Relaxed structures: Fm-3m Ag(110) on I-43d Sc4C3(110)

6 cells of Ag(110) on 2 of Sc4C3(110), with [1-1-1] along [001]; the film is strained by +1.7% and +1.7% in the plane and −1.1% along its normal. The learned potential PET-MAD placed the film on the substrate, for up to three pairs of terminations. DFT then relaxed up to 6 Å on each side of the interface, with the rest of the substrate held and the rest of the film rigid, and the same atoms of each slab alone.

The interface (Ag48C54Sc72), relaxed in r2SCAN+rVV10:
174
Lattice="4.1534 5.8738 0 -8.3068 5.8738 0 0 0 48" pbc="T T F"
Sc 1.478 2.599 7.099
Sc -0.599 8.473 7.099
Sc -4.032 6.428 7.394
Sc 2.198 6.428 7.394
C -0.371 1.999 7.827
C -2.448 7.873 7.827
C -5.685 7.377 8.498
C 0.545 7.377 8.498
C -3.569 4.795 8.912
C 2.661 4.795 8.912
Sc -7.935 6.173 9.153
Sc -1.705 6.173 9.153
Sc -1.645 2.975 9.391
Sc -3.722 8.849 9.391
Sc 1.463 3.024 9.799
Sc -0.614 8.898 9.799
Sc -4.977 6.101 10.197
Sc 1.253 6.101 10.197
C -0.537 4.737 10.418
C -2.614 10.611 10.418
C -0.528 1.443 10.938
C -2.604 7.316 10.938
C -3.681 2.607 11.655
Sc -2.845 4.689 11.693
C -5.758 8.481 11.655
Sc -4.922 10.563 11.693
Sc -7.071 6.737 12.212
Sc -0.841 6.737 12.212
Sc 0.209 3.796 12.254
Sc -1.867 9.669 12.254
Sc -1.868 1.763 12.717
Sc -3.945 7.637 12.717
C -4.673 5.507 12.842
C 1.558 5.507 12.842
C -1.557 4.405 13.477
C -3.634 10.279 13.477
C 0.519 1.836 14.113
C -1.557 7.709 14.113
Sc -3.945 3.232 14.238
Sc 2.285 3.232 14.238
Sc -5.817 5.874 14.749
Sc -2.702 5.874 14.749
Sc 0.413 5.874 14.749
Sc 3.528 5.874 14.749
Sc -0.83 3.232 15.26
Sc -2.906 9.106 15.26
C -2.596 1.836 15.385
C -4.673 7.709 15.385
C -4.673 4.405 16.021
C 1.558 4.405 16.021
C -7.788 5.507 16.657
C -1.558 5.507 16.657
Sc 1.247 1.763 16.782
Sc -0.83 7.637 16.782
Sc -2.906 3.816 17.293
Sc -3.945 6.753 17.293
Sc 2.285 6.753 17.293
Sc -4.983 9.689 17.293
Sc -6.022 4.7 17.803
Sc 0.208 4.7 17.803
C -0.519 2.57 17.928
C -2.596 8.444 17.928
C -5.711 7.342 18.564
C 0.519 7.342 18.564
C -3.634 4.772 19.2
C 2.596 4.772 19.2
Sc 0.209 0.295 19.325
Sc -1.868 6.169 19.325
Sc -1.664 2.937 19.836
Sc 1.451 2.937 19.836
Sc -3.741 8.811 19.836
Sc -0.625 8.811 19.836
Sc -4.983 6.169 20.347
Sc 1.247 6.169 20.347
C -6.749 4.772 20.472
C -0.519 4.772 20.472
C -0.519 1.468 21.108
C -2.596 7.342 21.108
C -3.634 2.57 21.744
C -5.711 8.444 21.744
Sc -2.906 4.7 21.869
Sc 3.324 4.7 21.869
Sc 0.208 3.816 22.38
Sc -7.06 6.753 22.38
Sc -0.83 6.753 22.38
Sc -1.868 9.689 22.38
Sc -1.868 1.763 22.89
Sc -3.945 7.637 22.89
C -4.673 5.507 23.015
C 1.558 5.507 23.015
C -1.557 4.405 23.651
C -3.634 10.279 23.651
C 0.519 1.836 24.287
C -1.557 7.709 24.287
Sc -3.937 3.215 24.401
Sc -6.01 9.088 24.436
Sc -5.801 5.882 24.933
Sc -2.722 5.89 24.9
Sc 0.428 5.87 24.932
Sc 3.514 5.884 24.907
Sc -0.828 3.251 25.414
Sc -2.911 9.126 25.439
C -2.59 1.842 25.624
C -4.669 7.715 25.678
C -4.671 4.379 26.157
C 1.534 4.36 26.177
C -7.755 5.49 26.712
C -1.542 5.494 26.702
Sc -0.811 7.626 26.933
Sc -7.053 7.612 26.96
Sc -2.914 3.836 27.394
Sc -4.95 9.697 27.49
Sc -3.761 6.781 27.646
Sc 2.399 6.767 27.609
Sc -5.982 4.806 27.906
Sc 0.184 4.789 27.92
C -2.478 8.56 28.112
C -0.536 2.71 28.233
C 0.625 7.578 28.666
C -5.701 7.18 28.776
C 2.223 4.627 29.198
C -3.888 4.609 29.406
Ag -3.943 11.526 29.707
Sc 1.242 2.67 29.786
Sc -2.079 2.97 29.883
Sc -0.927 8.586 29.863
Ag -3.819 8.701 30.001
Ag -2.034 5.857 30.204
Ag 0.936 6.125 30.309
Sc -4.975 6.105 30.578
Ag 2.673 4.348 31.621
Ag -0.855 1.278 31.667
Ag -0.195 4.255 31.889
Ag -2.881 7.526 32.347
Ag -2.909 10.566 32.289
Ag -3.078 4.484 32.466
Ag 0.764 7.528 32.614
Ag -6.797 7.726 32.599
Ag -5.005 6.027 33.86
Ag -1.08 5.952 33.935
Ag -1.073 9.054 33.893
Ag -1.086 2.87 34.023
Ag 3.146 5.871 34.041
Ag -4.846 8.955 33.952
Ag 1.057 4.426 35.22
Ag -3.074 4.484 35.359
Ag -7.153 7.435 35.361
Ag -2.996 7.444 35.369
Ag 1.032 7.368 35.396
Ag -2.99 10.443 35.369
Ag -0.962 3.023 36.793
Ag -5.115 5.96 36.793
Ag -0.962 5.96 36.793
Ag 3.191 5.96 36.793
Ag -5.116 8.897 36.793
Ag -0.962 8.897 36.793
Ag -3.04 4.495 38.19
Ag 1.114 4.495 38.19
Ag -7.193 7.432 38.19
Ag -3.04 7.432 38.19
Ag 1.114 7.432 38.19
Ag -3.04 10.368 38.19
Ag -0.964 3.021 39.687
Ag -5.118 5.958 39.687
Ag -0.964 5.958 39.687
Ag 3.189 5.958 39.687
Ag -5.118 8.895 39.687
Ag -0.964 8.895 39.687
Ag -3.043 4.488 40.964
Ag 1.11 4.488 40.964
Ag -7.197 7.425 40.964
Ag -3.043 7.425 40.964
Ag 1.11 7.425 40.964
Ag -3.043 10.362 40.964

The strained slab of Fm-3m Ag(110) alone (Ag48), relaxed in r2SCAN+rVV10:
48
Lattice="4.1534 5.8738 0 -8.3068 5.8738 0 0 0 23.04" pbc="T T F"
Ag -0.944 3.056 6.634
Ag -5.091 5.996 6.63
Ag -0.943 5.991 6.634
Ag 3.21 5.992 6.633
Ag -5.094 8.93 6.632
Ag -0.938 8.931 6.632
Ag -3.018 4.524 7.911
Ag 1.135 4.522 7.906
Ag -7.17 7.462 7.904
Ag -3.014 7.465 7.906
Ag 1.135 7.459 7.909
Ag -3.013 10.4 7.904
Ag -0.938 3.054 9.413
Ag -5.087 5.997 9.409
Ag -0.94 5.993 9.415
Ag 3.215 5.993 9.413
Ag -5.089 8.934 9.412
Ag -0.938 8.929 9.414
Ag -3.016 4.524 10.801
Ag 1.139 4.524 10.8
Ag -7.166 7.461 10.798
Ag -3.015 7.461 10.801
Ag 1.141 7.46 10.802
Ag -3.012 10.4 10.797
Ag -0.936 3.054 12.239
Ag -5.09 5.99 12.239
Ag -0.936 5.99 12.239
Ag 3.217 5.99 12.239
Ag -5.09 8.927 12.239
Ag -0.936 8.927 12.239
Ag -3.014 4.525 13.636
Ag 1.14 4.525 13.636
Ag -7.167 7.462 13.636
Ag -3.014 7.462 13.636
Ag 1.14 7.462 13.636
Ag -3.014 10.399 13.636
Ag -0.939 3.051 15.133
Ag -5.092 5.988 15.133
Ag -0.939 5.988 15.133
Ag 3.215 5.988 15.133
Ag -5.092 8.925 15.133
Ag -0.939 8.925 15.133
Ag -3.017 4.519 16.41
Ag 1.136 4.519 16.41
Ag -7.171 7.456 16.41
Ag -3.017 7.456 16.41
Ag 1.136 7.456 16.41
Ag -3.017 10.393 16.41

The interface (Ag48C54Sc72), relaxed in r2SCAN+rVV10:
174
Lattice="4.1534 5.8738 0 -8.3068 5.8738 0 0 0 48" pbc="T T F"
Sc -2.844 3.033 7.132
Sc -4.921 8.907 7.132
Sc -5.584 5.035 7.492
Sc 0.646 5.035 7.492
C -0.816 3.442 7.614
C -2.892 9.315 7.614
C -5.887 7.149 8.271
C 0.343 7.149 8.271
C -3.681 4.554 8.667
C 2.549 4.554 8.667
Sc -8.104 6.019 8.91
Sc -1.874 6.019 8.91
Sc 1.414 2.843 9.498
Sc -0.663 8.717 9.498
Sc -1.598 3.063 9.599
Sc -3.675 8.937 9.599
Sc -4.972 6.176 10.052
Sc 1.259 6.176 10.052
C -6.831 4.885 10.38
C -0.601 4.885 10.38
C -0.565 1.365 10.695
C -2.642 7.239 10.695
C -5.715 8.434 11.436
C 0.515 8.434 11.436
Sc -2.888 4.703 11.603
Sc -4.965 10.576 11.603
Sc -7.077 6.736 12.045
Sc -0.847 6.736 12.045
Sc 0.237 3.838 12.114
Sc -1.839 9.712 12.114
Sc -1.868 1.763 12.586
Sc -3.945 7.637 12.586
C -4.673 5.507 12.712
C 1.558 5.507 12.712
C -1.557 4.405 13.348
C -3.634 10.279 13.348
C 0.519 1.836 13.983
C -1.557 7.709 13.983
Sc -3.945 3.232 14.108
Sc 2.285 3.232 14.108
Sc -5.817 5.874 14.619
Sc -2.702 5.874 14.619
Sc 0.413 5.874 14.619
Sc 3.528 5.874 14.619
Sc -0.83 3.232 15.13
Sc -2.906 9.106 15.13
C -2.596 1.836 15.255
C -4.673 7.709 15.255
C -4.673 4.405 15.891
C 1.558 4.405 15.891
C -7.788 5.507 16.527
C -1.558 5.507 16.527
Sc 1.247 1.763 16.652
Sc -0.83 7.637 16.652
Sc -2.906 3.816 17.163
Sc -3.945 6.753 17.163
Sc 2.285 6.753 17.163
Sc -4.983 9.689 17.163
Sc -6.022 4.7 17.673
Sc 0.208 4.7 17.673
C -0.519 2.57 17.798
C -2.596 8.444 17.798
C -5.711 7.342 18.434
C 0.519 7.342 18.434
C -3.634 4.772 19.07
C 2.596 4.772 19.07
Sc 0.209 0.295 19.195
Sc -1.868 6.169 19.195
Sc -1.664 2.937 19.706
Sc 1.451 2.937 19.706
Sc -3.741 8.811 19.706
Sc -0.625 8.811 19.706
Sc -4.983 6.169 20.217
Sc 1.247 6.169 20.217
C -6.749 4.772 20.342
C -0.519 4.772 20.342
C -0.519 1.468 20.978
C -2.596 7.342 20.978
C -3.634 2.57 21.614
C -5.711 8.444 21.614
Sc -2.906 4.7 21.739
Sc 3.324 4.7 21.739
Sc 0.208 3.816 22.25
Sc -7.06 6.753 22.25
Sc -0.83 6.753 22.25
Sc -1.868 9.689 22.25
Sc -1.868 1.763 22.76
Sc -3.945 7.637 22.76
C -4.673 5.507 22.885
C 1.558 5.507 22.885
C -1.557 4.405 23.521
C -3.634 10.279 23.521
C 0.519 1.836 24.157
C -1.557 7.709 24.157
Sc -3.941 3.225 24.326
Sc 2.285 3.238 24.259
Sc 3.523 5.893 24.739
Sc -5.804 5.82 24.808
Sc -2.686 5.873 24.826
Sc 0.408 5.872 24.8
Sc -0.865 3.209 25.331
Sc -2.908 9.129 25.26
C -4.678 7.707 25.424
C 1.55 7.676 25.406
C 1.575 4.425 26.088
C -4.702 4.338 26.153
C -7.622 5.411 26.404
Sc -7.022 7.628 26.675
C -1.592 5.517 26.799
Sc -0.871 7.707 26.844
Sc -4.877 9.8 27.209
Sc -4.042 6.708 27.344
Sc 2.276 6.73 27.358
Sc -2.836 3.773 27.486
C -0.554 2.565 27.707
Sc 0.265 4.594 27.872
Sc -6.151 4.723 27.952
C -2.744 8.393 28.16
C -5.856 7.308 28.552
C 0.316 7.251 28.57
C 3.349 5.123 29.092
C -3.709 4.808 29.215
Sc -1.885 6.277 29.168
Sc 0.374 1.425 29.402
Sc -4.476 8.764 29.696
Ag 1.588 6.451 30.11
Sc -0.279 8.795 30.071
Ag -1.461 3.566 30.511
Ag -5.135 6.078 30.511
Ag 1.226 3.974 31.089
Ag -4.343 11.122 31.263
Ag -2.611 7.557 31.451
Ag 1.115 1.616 32.346
Ag -3.194 4.94 32.294
Ag -0.41 6.049 32.258
Ag -1.945 10.036 32.397
Ag -1.768 1.308 32.56
Ag -4.74 8.78 32.642
Ag -0.991 3.648 33.731
Ag 0.225 8.494 33.705
Ag 1.687 4.61 33.845
Ag -5.138 6.341 33.885
Ag -3.909 11.315 33.989
Ag -2.445 7.424 34.057
Ag 1.032 2.097 35.219
Ag -3.081 4.927 35.26
Ag -0.318 6.02 35.265
Ag 2.397 7.049 35.324
Ag -1.74 9.892 35.311
Ag -4.545 8.904 35.377
Ag -1.037 3.549 36.739
Ag 1.732 4.528 36.739
Ag -5.19 6.486 36.739
Ag -2.421 7.465 36.739
Ag 0.348 8.444 36.739
Ag -3.806 11.38 36.739
Ag 1.043 2.081 38.136
Ag -3.11 5.017 38.136
Ag -0.341 5.996 38.136
Ag 2.428 6.975 38.136
Ag -4.495 8.933 38.136
Ag -1.726 9.912 38.136
Ag -1.038 3.546 39.633
Ag 1.731 4.525 39.633
Ag -5.191 6.483 39.633
Ag -2.422 7.462 39.633
Ag 0.346 8.441 39.633
Ag -3.807 11.377 39.633
Ag 1.038 2.075 40.91
Ag -3.115 5.012 40.91
Ag -0.346 5.991 40.91
Ag 2.423 6.97 40.91
Ag -4.5 8.928 40.91
Ag -1.731 9.907 40.91
